Relaxed surfaces of HfZr2N3 (P-3m1)

Miller indices refer to the conventional cell with roughly a = 3.2 Å, c = 7.9 Å. A slab's termination, or an adsorbate's site, needn't be the most stable one. Unless it was free, the lattice is the bulk crystal's, which may come from another functional.

A (10-12) slab (4 Hf, 12 N and 8 Zr atoms), relaxed in r2SCAN:
24
Lattice="3.2275 0 0 0 9.6946 0 0 0 21.9175" pbc="T T F"
N 0 3.219 7.437
N 0 6.523 7.542
N 0 9.631 7.508
Zr 1.614 1.635 7.63
Hf 1.614 8.077 7.649
Zr 1.614 4.818 7.651
N 1.614 8.04 9.729
N 1.614 1.611 9.756
Zr 0 3.244 9.809
N 1.614 4.903 9.823
Zr 0 0.017 9.89
Hf 0 6.449 9.864
Zr 1.614 1.619 12.027
Hf 1.614 4.882 12.053
N 0 6.427 12.095
Zr 1.614 8.087 12.108
N 0 0.025 12.162
N 0 3.29 12.189
Zr 0 0.001 14.288
Hf 0 3.254 14.268
Zr 0 6.512 14.267
N 1.614 1.699 14.41
N 1.614 4.808 14.375
N 1.614 8.111 14.481

A (10-12) slab with H added as an adsorbate (1 H, 8 Hf, 24 N and 16 Zr atoms), relaxed in r2SCAN with the first 24 atoms held:
49
Lattice="6.455 0 0 0 9.6946 0 0 0 21.9175" pbc="T T F"
N 0 3.219 6.187
N 3.227 3.219 6.187
N 0 6.523 6.292
N 3.227 6.523 6.292
N 0 9.631 6.258
N 3.227 9.631 6.258
Zr 1.614 1.635 6.38
Zr 4.841 1.635 6.38
Zr 1.614 4.818 6.401
Zr 4.841 4.818 6.401
Hf 1.614 8.077 6.399
Hf 4.841 8.077 6.399
N 1.614 1.611 8.506
N 4.841 1.611 8.506
N 1.614 8.04 8.479
N 4.841 8.04 8.479
Zr 0 0.017 8.64
Zr 3.227 0.017 8.64
Zr 0 3.244 8.559
Zr 3.227 3.244 8.559
N 1.614 4.903 8.573
N 4.841 4.903 8.573
Hf 0 6.449 8.614
Hf 3.227 6.449 8.614
Zr 1.594 1.654 10.781
Zr 4.861 1.654 10.781
Hf 1.592 4.852 10.809
Hf 4.863 4.852 10.809
N 3.227 6.418 10.85
Zr 1.615 8.09 10.84
Zr 4.84 8.09 10.84
N 0 0.034 10.912
N 3.227 0.048 10.91
N 0 3.294 10.913
N 3.227 3.291 10.945
N 0 6.428 10.85
Zr 0 -0.001 13.037
Hf 3.227 3.261 13.027
Zr 0 6.521 13.018
Zr 3.227 6.53 13.003
Zr 3.227 9.691 13.025
N 1.62 1.703 13.117
N 4.835 1.703 13.117
N 1.627 4.823 13.078
N 4.828 4.823 13.078
N 1.612 8.112 13.217
N 4.843 8.112 13.217
Hf 0 3.25 13.264
H 0 3.344 15.163

A (10-12) slab with H added as an adsorbate (1 H, 8 Hf, 24 N and 16 Zr atoms), relaxed in r2SCAN with the first 24 atoms held:
49
Lattice="6.455 0 0 0 9.6946 0 0 0 21.9175" pbc="T T F"
N 0 3.219 6.187
N 3.227 3.219 6.187
N 0 6.523 6.292
N 3.227 6.523 6.292
N 0 9.631 6.258
N 3.227 9.631 6.258
Zr 1.614 1.635 6.38
Zr 4.841 1.635 6.38
Zr 1.614 4.818 6.401
Zr 4.841 4.818 6.401
Hf 1.614 8.077 6.399
Hf 4.841 8.077 6.399
N 1.614 1.611 8.506
N 4.841 1.611 8.506
N 1.614 8.04 8.479
N 4.841 8.04 8.479
Zr 0 0.017 8.64
Zr 3.227 0.017 8.64
Zr 0 3.244 8.559
Zr 3.227 3.244 8.559
N 1.614 4.903 8.573
N 4.841 4.903 8.573
Hf 0 6.449 8.614
Hf 3.227 6.449 8.614
Zr 1.611 1.622 10.772
Zr 4.844 1.622 10.772
Hf 1.6 4.896 10.803
Hf 4.855 4.896 10.803
Zr 1.605 8.068 10.844
Zr 4.85 8.068 10.844
N 0 0.015 10.912
N 3.228 0.013 10.905
N 0 3.292 10.938
N 3.227 3.297 10.935
N 0 6.436 10.873
N 3.227 6.429 10.861
Zr 3.228 0.005 13.023
Hf 3.228 3.248 13.006
Hf 0 3.255 13.022
Zr 3.228 6.517 13.035
Zr 0 9.692 13.038
N 1.613 1.705 13.149
N 4.843 1.704 13.149
N 1.623 4.8 13.078
N 4.832 4.8 13.079
N 1.613 8.105 13.181
N 4.842 8.105 13.181
Zr 0 6.517 13.253
H 0.001 6.324 15.178
